Relaxed surfaces of SnSb2Pt2AuSc3 (P3m1)

Miller indices refer to the conventional cell with roughly a = 4.5 Å, c = 11.1 Å. A slab's termination, or an adsorbate's site, needn't be the most stable one. Unless it was free, the lattice is the bulk crystal's, which may come from another functional.

A (0001) slab (1 Au, 2 Pt, 2 Sb, 3 Sc and 1 Sn atoms), relaxed in r2SCAN with the first 3 atoms held:
9
Lattice="4.5174 0 0 -2.2587 3.9122 0 0 0 24.1068" pbc="T T F"
Sc 0 2.608 11.198
Pt 0 0 12.106
Sb 2.259 1.304 13.013
Sc 2.259 1.304 7.579
Au 0 2.608 8.29
Sn 0 0 9.354
Sc 0 0 14.888
Pt 2.259 1.304 15.735
Sb 0 2.608 16.532

A (11-20) slab (5 Au, 10 Pt, 10 Sb, 15 Sc and 5 Sn atoms), relaxed in r2SCAN:
45
Lattice="7.8243 0 0 0 11.0738 0 0 0 23.9348" pbc="T T F"
Sn 7.656 0.007 7.086
Sb 5.155 3.658 7.317
Sb 2.563 7.259 7.307
Sc 2.559 1.877 7.544
Sc 5.191 9.169 7.511
Au 2.494 10.165 7.466
Sc 7.789 5.484 7.581
Pt 0.002 2.753 7.667
Pt 5.228 6.437 7.697
Sn 3.974 0.036 9.664
Sc 6.536 1.907 9.7
Pt 3.892 2.757 9.742
Sb 1.351 3.727 9.742
Sc 3.932 5.526 9.713
Pt 1.305 6.452 9.741
Sb 6.586 7.395 9.729
Sc 1.372 9.196 9.66
Au 6.59 10.181 9.671
Sn 0.033 0.045 11.967
Sc 2.625 1.86 11.967
Pt 0.033 2.8 11.967
Sb 5.24 3.707 11.967
Sc 0.013 5.537 11.967
Pt 5.267 6.489 11.967
Sb 2.652 7.352 11.967
Sc 5.272 9.23 11.967
Au 2.655 10.161 11.967
Sc 6.536 1.907 14.235
Pt 3.892 2.757 14.193
Sb 1.351 3.727 14.193
Sc 3.932 5.526 14.222
Pt 1.305 6.452 14.194
Sb 6.586 7.395 14.205
Sn 3.974 0.036 14.271
Sc 1.372 9.196 14.275
Au 6.59 10.181 14.264
Pt 5.228 6.437 16.238
Pt 0.002 2.753 16.267
Sc 2.559 1.877 16.39
Sc 7.789 5.484 16.354
Sc 5.191 9.169 16.424
Au 2.494 10.165 16.468
Sb 5.155 3.658 16.618
Sb 2.563 7.259 16.628
Sn 7.656 0.007 16.848

A (0001) slab (1 Au, 2 Pt, 2 Sb, 3 Sc and 1 Sn atoms), relaxed in r2SCAN with the first 3 atoms held:
9
Lattice="4.5174 0 0 -2.2587 3.9122 0 0 0 24.1415" pbc="T T F"
Sc 2.259 1.304 11.129
Au 0 2.608 12.079
Sn 0 0 13.039
Sc 0 0 7.581
Pt 2.259 1.304 8.359
Sb 0 2.608 9.251
Sc 0 2.608 14.909
Pt 0 0 15.749
Sb 2.259 1.304 16.514

A (01-12) slab (8 Au, 16 Pt, 16 Sb, 24 Sc and 8 Sn atoms), relaxed in r2SCAN with the first 30 atoms held:
72
Lattice="9.0348 0 0 4.5174 13.5591 0 0 0 27.6944" pbc="T T F"
Sc 4.517 9.019 12.235
Sc 9.035 9.019 12.235
Sn 6.776 11.272 12.23
Sn 11.293 11.272 12.23
Sc 4.517 0.026 12.267
Sc 9.035 0.026 12.267
Sb 2.259 2.303 12.279
Sb 6.776 2.303 12.279
Sc 4.517 4.535 12.26
Sc 9.035 4.535 12.26
Sb 6.776 6.784 12.252
Sb 11.293 6.784 12.252
Pt 4.517 6.772 13.84
Pt 9.035 6.772 13.84
Au 4.517 11.304 13.849
Au 9.035 11.304 13.849
Pt 4.517 2.272 13.854
Pt 9.035 2.272 13.854
Sb 4.517 4.527 15.447
Sb 9.035 4.527 15.447
Sc 2.259 6.762 15.43
Sc 6.776 6.762 15.43
Sn 4.517 9.015 15.425
Sn 9.035 9.015 15.425
Sb 4.517 0.046 15.475
Sb 9.035 0.046 15.475
Sc 2.259 2.278 15.455
Sc 6.776 2.278 15.455
Sc 6.776 11.328 15.462
Sc 11.293 11.328 15.462
Au 4.517 2.232 7.919
Pt 4.517 11.26 7.923
Pt 9.035 6.815 7.969
Sn 9.035 0.157 8.857
Sn 9.035 13.337 8.882
Sb 9.035 4.425 9.002
Sb 4.517 4.693 9.011
Sb 4.517 8.851 8.985
Sb 9.035 9.203 8.992
Sc 2.046 2.305 9.127
Sc 6.989 2.305 9.127
Sc 2.31 6.782 9.15
Sc 6.725 6.782 9.15
Sc 6.792 11.259 9.117
Sc 11.277 11.259 9.117
Au 2.255 0.009 10.649
Au 6.779 0.009 10.649
Pt 2.25 4.528 10.714
Pt 6.784 4.528 10.714
Pt 6.774 9.024 10.701
Pt 11.295 9.024 10.701
Pt 2.261 0.019 16.998
Pt 6.774 0.019 16.998
Pt 2.269 4.531 17
Pt 6.765 4.531 17
Au 6.77 9.024 17.032
Au 11.3 9.024 17.032
Sc 4.517 4.399 18.547
Sc 9.035 4.544 18.537
Sc 4.517 0.088 18.564
Sc 9.035 8.939 18.627
Sc 4.517 9.234 18.611
Sc 4.517 13.552 18.555
Sb 2.408 2.265 18.716
Sb 6.627 2.265 18.716
Sn 6.962 6.745 18.766
Sn 11.107 6.745 18.766
Sb 6.615 11.364 18.75
Sb 11.454 11.364 18.75
Pt 9.035 2.245 19.741
Pt 9.035 11.327 19.697
Au 4.517 6.804 19.88

A (10-11) slab (3 Au, 6 Pt, 6 Sb, 9 Sc and 3 Sn atoms), relaxed in r2SCAN with the first 9 atoms held:
27
Lattice="4.5174 0 0 2.2587 11.7446 0 0 0 24.1477" pbc="T T F"
Sb 4.517 5.176 11.139
Sb 2.259 1.306 11.154
Sn 2.259 9.172 11.167
Pt 4.517 0.017 12.082
Pt 2.259 3.909 12.074
Au 4.517 7.833 12.077
Sc 4.517 2.599 12.994
Sc 2.259 6.502 12.99
Sc 4.517 10.47 13.009
Sb 2.259 6.446 7.528
Sb 4.518 2.591 7.619
Sn 4.518 10.49 7.678
Au 2.259 9.124 8.342
Pt 2.259 1.308 8.441
Pt 4.518 5.187 8.436
Sc 4.518 7.759 9.231
Sc 4.517 0.04 9.3
Sc 2.259 3.909 9.278
Sb 4.517 0.017 14.846
Sb 2.259 3.891 14.826
Sn 4.517 7.823 14.892
Pt 4.517 10.456 15.734
Pt 4.517 2.601 15.773
Au 2.259 6.517 15.939
Sc 2.259 1.324 16.538
Sc 2.259 9.18 16.515
Sc 4.517 5.142 16.597

A (10-14) slab (5 Au, 10 Pt, 10 Sb, 15 Sc and 5 Sn atoms), relaxed in r2SCAN with the first 9 atoms held:
45
Lattice="4.5174 0 0 0 19.1706 0 0 0 24.0097" pbc="T T F"
Au 0 1.605 12.01
Sn 2.259 3.224 12.04
Sc 2.259 6.414 12.033
Pt 0 8.004 12.022
Sb 2.259 9.592 12.008
Sc 2.259 12.779 11.997
Pt 0 14.38 12.002
Sb 2.259 15.955 11.97
Sc 2.259 19.162 11.987
Sb 2.259 3.264 7.273
Sn 2.259 9.79 7.263
Sb 2.259 16.094 7.318
Sc 2.259 6.464 7.526
Sc 2.259 0.057 7.592
Au 0 8.104 7.557
Sc 2.259 12.874 7.612
Pt 0 1.622 7.704
Pt 0 14.439 7.713
Sc 0 3.2 9.71
Au 2.259 4.814 9.743
Sc 0 15.972 9.717
Sb 0 19.107 9.734
Sn 0 6.419 9.752
Sc 0 9.627 9.77
Pt 2.259 11.233 9.771
Sb 0 12.755 9.76
Pt 2.259 17.606 9.765
Sb 0 6.381 14.248
Pt 2.259 11.23 14.238
Sb 0 12.754 14.241
Sc 0 3.247 14.316
Pt 2.259 4.863 14.25
Sc 0 9.61 14.278
Sc 0 15.927 14.27
Au 2.259 17.55 14.305
Sn 0 19.146 14.289
Pt 0 1.684 16.321
Pt 0 8.055 16.3
Sc 2.259 0.16 16.447
Sc 2.259 6.496 16.407
Sc 2.259 12.779 16.44
Au 0 14.475 16.507
Sb 2.259 3.365 16.699
Sb 2.259 9.712 16.676
Sn 2.259 16.142 16.86

A (10-13) slab (4 Au, 8 Pt, 8 Sb, 12 Sc and 4 Sn atoms), relaxed in r2SCAN with the first 14 atoms held:
36
Lattice="4.5174 0 0 2.2587 16.1361 0 0 0 25.1857" pbc="T T F"
Sc 4.517 10.107 10.535
Sb 4.517 6.929 10.967
Pt 2.259 5.374 11.22
Sc 4.517 3.789 11.439
Sb 4.517 0.634 11.896
Pt 4.517 15.2 12.132
Sc 2.259 13.628 12.366
Sn 2.259 10.47 12.82
Au 4.517 8.863 13.017
Sc 2.259 7.262 13.22
Sb 2.259 4.084 13.652
Pt 4.517 2.529 13.904
Sc 2.259 0.943 14.124
Sb 4.517 13.925 14.581
Sn 2.259 16.051 7.611
Au 4.517 14.571 7.724
Sc 2.259 12.88 7.853
Sb 2.259 9.812 8.091
Pt 4.517 8.288 8.725
Sc 2.259 6.686 8.852
Sb 2.259 3.604 9.055
Pt 4.517 1.927 9.494
Sc 2.259 0.501 9.695
Sn 4.517 13.319 10.132
Au 2.259 11.703 10.329
Pt 2.259 12.416 14.766
Sc 4.517 10.832 15.015
Sn 4.517 7.507 15.484
Au 2.259 5.911 15.846
Sc 4.517 4.279 15.983
Pt 4.517 15.846 16.376
Sb 4.517 1.341 16.524
Sc 2.259 14.33 16.691
Pt 4.517 9.613 17.217
Sc 2.259 8.209 17.372
Sb 2.259 11.314 17.404

A (10-12) slab (4 Au, 8 Pt, 8 Sb, 12 Sc and 4 Sn atoms), relaxed in r2SCAN with the first 14 atoms held:
36
Lattice="4.5174 0 0 0 13.5591 0 0 0 27.6503" pbc="T T F"
Sb 0 1.507 11.688
Sc 2.259 8.266 11.673
Pt 2.259 0.015 12.23
Sb 2.259 5.236 12.725
Sc 0 12.079 12.77
Pt 0 3.762 13.281
Sc 2.259 2.251 13.81
Sn 0 9.073 13.84
Au 2.259 7.537 14.351
Sc 0 6.008 14.868
Sb 2.259 12.809 14.883
Pt 0 11.316 15.425
Sb 0 2.978 15.921
Sc 2.259 9.821 15.965
Sn 0 13.466 7.645
Au 2.259 12.023 8.031
Sc 0 10.401 8.514
Sb 2.259 3.737 8.617
Pt 0 2.248 9.094
Sb 0 7.537 9.424
Sc 2.259 0.824 9.567
Pt 2.259 6.033 10.14
Sc 0 4.587 10.571
Sn 2.259 11.319 10.663
Au 0 9.796 11.177
Pt 2.259 1.522 16.431
Sc 0 0.035 16.971
Sn 2.259 6.731 17.066
Au 0 5.181 17.702
Sb 0 10.504 18.048
Sc 2.259 3.663 18.135
Pt 2.259 9.057 18.585
Sc 0 7.579 18.998
Sb 2.259 0.887 19.243
Pt 0 12.803 19.396
Sc 2.259 11.434 19.86

A (11-21) slab (5 Au, 10 Pt, 10 Sb, 15 Sc and 5 Sn atoms), relaxed in r2SCAN with the first 17 atoms held:
45
Lattice="7.8243 0 0 3.9122 11.3018 0 0 0 25.7756" pbc="T T F"
Sc 7.824 4.506 10.951
Pt 5.216 5.416 11.137
Sb 2.608 6.282 11.313
Sc 5.216 8.111 11.686
Au 10.432 9.042 11.876
Sn 7.824 9.983 12.068
Sc 6.52 0.481 12.435
Pt 3.912 1.372 12.617
Sb 1.304 2.26 12.798
Sc 3.912 4.055 13.164
Pt 9.128 4.965 13.35
Sb 6.52 5.83 13.526
Sc 9.128 7.66 13.899
Au 6.52 8.591 14.089
Sn 3.912 9.531 14.281
Sc 2.608 0.03 14.648
Pt 7.824 0.92 14.83
Sn 7.745 10.959 7.526
Au 10.248 10.085 7.571
Sc 6.586 1.495 8.12
Sb 1.28 3.148 8.222
Pt 3.92 2.196 8.398
Sc 3.882 4.902 8.835
Sb 6.439 6.664 8.93
Pt 9.104 5.765 9.109
Sc 9.006 8.445 9.473
Au 6.51 9.478 9.596
Sn 3.935 10.392 9.813
Sc 2.562 0.92 10.225
Pt 7.788 1.8 10.442
Sb 5.231 2.738 10.639
Sb 5.271 1.836 14.975
Sc 7.811 3.609 15.359
Pt 5.179 4.521 15.489
Sb 2.651 5.466 15.721
Sc 5.326 7.212 16.275
Au 10.484 8.176 16.399
Sn 7.77 9.105 16.631
Pt 3.915 0.52 16.807
Sc 10.487 10.866 16.798
Sb 1.27 1.26 17.376
Sc 3.845 3.144 17.416
Pt 9.104 4.023 17.489
Sc 8.634 6.67 17.856
Sb 6.383 4.824 18.012

A (01-11) slab (3 Au, 6 Pt, 6 Sb, 9 Sc and 3 Sn atoms), relaxed in r2SCAN with the first 9 atoms held:
27
Lattice="4.5174 0 0 -2.2587 11.7446 0 0 0 25.3401" pbc="T T F"
Sb 0 8.651 11.139
Pt 2.259 3.926 11.425
Sc 2.259 10.846 11.746
Sn 2.259 1.337 12.34
Pt 2.259 8.253 12.663
Sc 0 3.504 12.957
Sb 2.259 5.65 13.582
Au 0 0.866 13.889
Sc 0 7.812 14.201
Sb 2.257 7.628 7.564
Sc -0.002 9.534 7.96
Pt 0 2.436 8.115
Sn 2.258 11.552 8.499
Pt -0.001 7.046 9.044
Sc 2.259 2.155 9.35
Sb 0 4.444 9.854
Au 0 11.273 10.2
Sc 2.258 6.513 10.462
Sb 2.259 9.957 14.779
Pt 0 5.204 15.071
Sc 2.259 0.345 15.501
Sn 0 2.663 16.122
Pt 0 9.592 16.334
Sc 2.259 5.01 16.621
Sb 0 6.911 17.318
Au 2.259 2.321 17.473
Sc 2.259 8.872 17.561

A (01-13) slab (8 Au, 16 Pt, 16 Sb, 24 Sc and 8 Sn atoms), relaxed in r2SCAN with the first 30 atoms held:
72
Lattice="9.0348 0 0 -2.2587 16.1361 0 0 0 25.6393" pbc="T T F"
Sc 0 13.901 10.819
Sc 4.517 13.901 10.819
Pt 2.259 4.755 11.012
Pt 6.776 4.755 11.012
Sb 2.259 11.671 11.282
Sb 6.776 11.671 11.282
Sc 0 9.48 11.705
Sc 4.517 9.48 11.705
Au 2.259 0.314 11.918
Au 6.776 0.314 11.918
Sb 2.259 7.274 12.143
Sb 6.776 7.274 12.143
Sc 0 5.079 12.568
Sc 4.517 5.079 12.568
Pt 0 12.014 12.82
Pt 4.517 12.014 12.82
Sn 2.259 2.87 13.009
Sn 6.776 2.87 13.009
Sc 0 0.611 13.504
Sc 4.517 0.611 13.504
Pt 0 7.6 13.697
Pt 4.517 7.6 13.697
Sb 0 14.517 13.967
Sb 4.517 14.517 13.967
Sc 2.259 12.325 14.39
Sc 6.776 12.325 14.39
Au 0 3.16 14.602
Au 4.517 3.16 14.602
Sb 0 10.119 14.828
Sb 4.517 10.119 14.828
Sn 0.001 12.64 7.692
Sn 4.517 13.025 7.755
Pt 0 6.733 7.911
Sc 2.501 10.957 8.084
Sc 6.533 10.956 8.081
Sb 0 9.259 8.544
Sb 4.517 8.804 8.558
Pt 0.001 1.999 8.729
Pt 4.516 2.058 8.739
Sc 2.347 6.714 9.075
Sc 6.687 6.715 9.075
Au 2.228 13.48 9.188
Au 6.807 13.473 9.185
Sb -0.001 4.539 9.346
Sb 4.518 4.627 9.323
Sc 2.265 2.26 9.961
Sc 6.768 2.258 9.956
Pt 2.267 9.175 10.218
Pt 6.768 9.176 10.218
Sn 2.248 16.019 10.217
Sn 6.787 16.001 10.24
Sc 2.258 7.996 15.274
Sc 6.776 8.003 15.266
Pt 2.246 14.869 15.438
Pt 6.788 14.868 15.439
Sn 0 5.724 15.784
Sn 4.517 5.725 15.783
Sc 6.776 3.393 16.144
Sc 2.259 3.288 16.223
Pt 2.259 10.422 16.379
Pt 6.776 10.423 16.381
Sb 0.179 1.191 16.773
Sb 4.338 1.191 16.773
Sc 0 15.046 17.012
Sc 4.517 15.011 16.982
Au 2.259 5.925 17.159
Au 6.776 5.989 17.175
Sb 2.252 13.031 17.572
Sb 6.783 13.032 17.573
Pt 6.776 1.367 17.699
Sc 0 11.068 17.669
Sc 4.517 11.065 17.667
